Relaxed surfaces of LiFe3Ni12 (Im-3m)

Miller indices refer to the conventional cell with roughly a = 7.0 Å. A slab's termination, or an adsorbate's site, needn't be the most stable one. Unless it was free, the lattice is the bulk crystal's, which may come from another functional.

A (111) slab (18 Fe, 6 Li and 72 Ni atoms, net moment 103.8 μB), relaxed in r2SCAN:
96
Lattice="9.909 0 0 4.9545 8.5815 0 0 0 24.2651" pbc="T T F"
Li 0 0 6.547
Fe 4.955 0.011 7.114
Ni 3.737 2.157 7.144
Ni 6.172 2.157 7.144
Ni 8.657 2.18 7.129
Ni 11.161 2.18 7.129
Fe 2.487 4.285 7.114
Ni 4.955 4.267 7.144
Fe 7.423 4.285 7.114
Ni 9.909 4.298 7.112
Ni 6.217 6.407 7.129
Ni 8.677 6.432 7.112
Ni 11.141 6.432 7.112
Ni 13.601 6.407 7.129
Ni 7.469 8.576 7.129
Ni 12.35 8.576 7.129
Ni 1.219 0.704 9.058
Ni 3.717 0.71 9.11
Ni 6.192 0.71 9.11
Ni 8.69 0.704 9.058
Ni 2.473 2.864 9.11
Li 4.955 2.86 9.138
Ni 7.436 2.864 9.11
Fe 9.909 2.862 9.091
Ni 3.711 5.008 9.11
Ni 6.199 5.008 9.11
Ni 8.661 5.001 9.099
Ni 11.157 5.001 9.099
Ni 4.955 7.174 9.058
Fe 7.433 7.15 9.091
Ni 9.909 7.162 9.099
Fe 12.385 7.15 9.091
Fe 2.469 1.425 11.11
Ni 4.955 1.421 11.135
Fe 7.44 1.425 11.11
Ni 9.909 1.431 11.1
Ni 3.708 3.58 11.135
Ni 6.201 3.58 11.135
Ni 8.67 3.572 11.128
Ni 11.148 3.572 11.128
Fe 4.955 5.731 11.11
Ni 7.428 5.723 11.128
Li 9.909 5.721 11.131
Ni 12.39 5.723 11.128
Ni 6.194 7.866 11.1
Ni 8.667 7.868 11.128
Ni 11.151 7.868 11.128
Ni 13.624 7.866 11.1
Li 0 0 13.134
Ni 3.708 2.141 13.13
Ni 6.201 2.141 13.13
Ni 8.67 2.149 13.137
Ni 11.148 2.149 13.137
Ni 4.955 4.3 13.13
Ni 6.196 6.434 13.137
Ni 13.622 6.434 13.137
Ni 7.435 8.58 13.137
Ni 12.383 8.58 13.137
Fe 7.44 4.296 13.155
Ni 9.909 4.29 13.165
Fe 12.378 4.296 13.155
Ni 8.67 6.437 13.165
Ni 11.149 6.437 13.165
Fe 9.909 8.572 13.155
Li 4.955 2.86 15.127
Ni 1.248 0.72 15.166
Ni 3.711 0.713 15.155
Ni 6.199 0.713 15.155
Ni 8.661 0.72 15.166
Ni 2.473 2.857 15.155
Ni 7.436 2.857 15.155
Fe 9.909 2.859 15.174
Ni 3.717 5.011 15.155
Ni 6.192 5.011 15.155
Ni 8.69 5.017 15.207
Ni 11.128 5.017 15.207
Ni 4.955 7.141 15.166
Ni 9.909 7.129 15.207
Fe 7.43 7.152 15.174
Fe 12.388 7.152 15.174
Ni 4.955 1.454 17.121
Ni 8.657 3.541 17.136
Ni 11.161 3.541 17.136
Ni 3.737 3.564 17.121
Ni 6.172 3.564 17.121
Ni 7.395 5.727 17.136
Ni 12.423 5.727 17.136
Ni 8.647 7.895 17.136
Ni 11.171 7.895 17.136
Fe 2.487 1.436 17.151
Fe 7.423 1.436 17.151
Ni 9.909 1.423 17.154
Fe 4.955 5.71 17.151
Ni 6.187 7.87 17.154
Ni 13.631 7.87 17.154
Li 9.909 5.721 17.718

A (110) slab (9 Fe, 3 Li and 36 Ni atoms, net moment 52.2 μB), relaxed in r2SCAN with the first 16 atoms held:
48
Lattice="6.068 0 0 -2.0227 5.721 0 0 0 27.7613" pbc="T T F"
Ni 2.023 0.709 12.025
Ni -0.006 2.143 12.025
Ni 4.051 3.578 12.025
Ni 2.023 5.012 12.025
Ni 0 0 13.252
Fe 4.045 1.43 13.26
Ni 2.023 2.86 13.267
Fe 0 4.291 13.26
Ni 2.029 0.717 14.495
Ni 0 2.152 14.495
Ni 4.045 3.569 14.495
Ni 2.017 5.004 14.495
Li 0 0 15.737
Ni 4.039 1.434 15.737
Fe 2.023 2.86 15.737
Ni 0.006 4.287 15.737
Ni 2.029 0.709 7.159
Ni -0.008 2.149 7.159
Ni 4.054 3.572 7.159
Ni 2.017 5.012 7.159
Ni 0 0 8.289
Fe 4.042 1.433 8.29
Ni 2.023 2.86 8.276
Fe 0.004 4.288 8.29
Ni 2.02 0.707 9.55
Ni -0.007 2.14 9.55
Ni 4.052 3.581 9.55
Ni 2.026 5.014 9.55
Fe 0 0 10.794
Ni 4.048 1.428 10.788
Li 2.023 2.86 10.779
Ni -0.003 4.293 10.788
Ni 2.029 0.723 16.973
Ni 0.005 2.154 16.973
Ni 4.04 3.567 16.973
Ni 2.016 4.998 16.973
Ni 0 0 18.204
Fe 4.049 1.428 18.192
Fe -0.004 4.293 18.192
Ni 2.023 2.86 18.256
Ni 2.033 0.735 19.471
Ni 0.015 2.161 19.471
Ni 4.03 3.56 19.471
Ni 2.013 4.986 19.471
Fe 0 0 20.547
Ni 4.104 1.388 20.551
Ni -0.059 4.333 20.551
Li 2.023 2.86 21.055

A (211) slab (12 Fe, 4 Li and 48 Ni atoms, net moment 69.9 μB), relaxed in r2SCAN with the first 24 atoms held:
64
Lattice="6.068 0 0 0 9.909 0 0 0 24.8731" pbc="T T F"
Ni 0.006 1.242 10.648
Ni 0 3.712 10.639
Ni 0 6.197 10.639
Ni 0.006 8.667 10.648
Ni 2.017 0 11.365
Fe 2.023 2.477 11.361
Ni 2.029 4.955 11.357
Fe 2.023 7.432 11.361
Ni 4.045 1.242 12.082
Ni 4.039 3.712 12.074
Ni 4.039 6.197 12.074
Ni 4.045 8.667 12.082
Fe 0 0 12.791
Ni 0 2.47 12.791
Li 0 4.955 12.791
Ni 0 7.439 12.791
Ni 2.023 1.242 13.5
Ni 2.029 3.712 13.508
Ni 2.029 6.197 13.508
Ni 2.023 8.667 13.5
Ni 4.051 0 14.217
Fe 4.045 2.477 14.221
Ni 4.039 4.955 14.225
Fe 4.045 7.432 14.221
Li 1.831 4.955 6.786
Fe 2.023 0 7.212
Ni 2.096 2.394 7.206
Ni 2.096 7.515 7.206
Ni 4.038 3.714 7.838
Ni 4.038 6.195 7.838
Ni 4.065 1.218 7.854
Ni 4.065 8.691 7.854
Ni 6.065 0 8.474
Fe 0.008 2.483 8.469
Ni 6.027 4.955 8.515
Fe 0.008 7.427 8.469
Ni 2.009 1.24 9.244
Ni 2.001 3.743 9.196
Ni 2.001 6.166 9.196
Ni 2.009 8.669 9.244
Ni 4.054 2.49 9.942
Fe 4.04 4.955 9.927
Ni 4.054 7.42 9.942
Li 4.041 0 9.959
Ni 6.053 1.244 14.928
Ni 6.064 3.707 14.932
Ni 6.064 6.202 14.932
Ni 6.053 8.665 14.928
Li 2.024 0 15.606
Ni 2.037 2.487 15.636
Fe 2.027 4.955 15.648
Ni 2.037 7.422 15.636
Ni 4.056 1.248 16.392
Ni 4.054 3.713 16.375
Ni 4.054 6.196 16.375
Ni 4.056 8.661 16.392
Ni 0.02 0 17.029
Fe 6.06 2.471 17.03
Ni 6.061 4.955 17.044
Fe 6.06 7.438 17.03
Ni 1.998 1.255 17.658
Ni 1.954 3.704 17.694
Ni 1.954 6.205 17.694
Ni 1.998 8.654 17.658

A (100) slab (9 Fe, 3 Li and 36 Ni atoms, net moment 52.6 μB), relaxed in r2SCAN with the first 16 atoms held:
48
Lattice="7.0068 0 0 0 7.0068 0 0 0 22.9035" pbc="T T F"
Fe 0 0 10.573
Fe 3.503 0 10.573
Ni 1.747 1.747 10.573
Ni 5.26 1.747 10.573
Fe 0 3.503 10.573
Li 3.503 3.503 10.573
Ni 1.747 5.26 10.573
Ni 5.26 5.26 10.573
Ni 1.757 0 12.32
Ni 5.25 0 12.32
Ni 3.503 1.747 12.33
Ni 0 1.757 12.32
Ni 1.747 3.503 12.33
Ni 5.26 3.503 12.33
Ni 0 5.25 12.32
Ni 3.503 5.26 12.33
Li 0 0 6.637
Fe 3.503 0 7.11
Ni 1.811 1.811 7.148
Ni 5.196 1.811 7.148
Fe 0 3.503 7.11
Fe 3.503 3.503 7.148
Ni 1.811 5.196 7.148
Ni 5.196 5.196 7.148
Ni 1.73 0 8.778
Ni 5.277 0 8.778
Ni 0 1.73 8.778
Ni 3.503 1.733 8.846
Ni 1.733 3.503 8.846
Ni 5.274 3.503 8.846
Ni 0 5.277 8.778
Ni 3.503 5.274 8.846
Li 0 0 14.041
Fe 3.503 0 14.095
Ni 1.754 1.754 14.089
Ni 5.253 1.754 14.089
Fe 0 3.503 14.095
Fe 3.503 3.503 14.115
Ni 1.754 5.253 14.089
Ni 5.253 5.253 14.089
Ni 1.728 0 15.761
Ni 5.279 0 15.761
Ni 0 1.728 15.761
Ni 3.503 1.737 15.778
Ni 1.737 3.503 15.778
Ni 5.269 3.503 15.778
Ni 0 5.279 15.761
Ni 3.503 5.269 15.778
